Relaxed crystal structures

PbGa4O7 (C2/c), relaxed in r2SCAN:
{"group": "C2/c", "cell": {"a": 13.437, "b": 9.271, "c": 5.724, "beta": 104.67}, "sites": [["Pb", "4e", 0, 0.8006, 0.25], ["Ga", "8f", 0.1673, 0.086, 0.3042], ["Ga", "8f", 0.1216, 0.4371, 0.2628], ["O", "4e", 0, 0.5285, 0.25], ["O", "8f", 0.1197, 0.0529, 0.5721], ["O", "8f", 0.1216, 0.2548, 0.1528], ["O", "8f", 0.1897, 0.4408, 0.593]]}

CaAlB3O7 (Cmme), relaxed in r2SCANh:
{"group": "Cmme", "cell": {"a": 7.939, "b": 11.691, "c": 4.357}, "sites": [["Ca", "4e", 0.25, 0.25, 0], ["Al", "4c", 0, 0, 0], ["B", "4b", 0.25, 0, 0.5], ["B", "8m", 0, 0.1366, 0.4574], ["O", "4g", 0, 0.25, 0.3292], ["O", "8m", 0, 0.1312, 0.776], ["O", "16o", 0.1464, 0.0729, 0.3002]]}
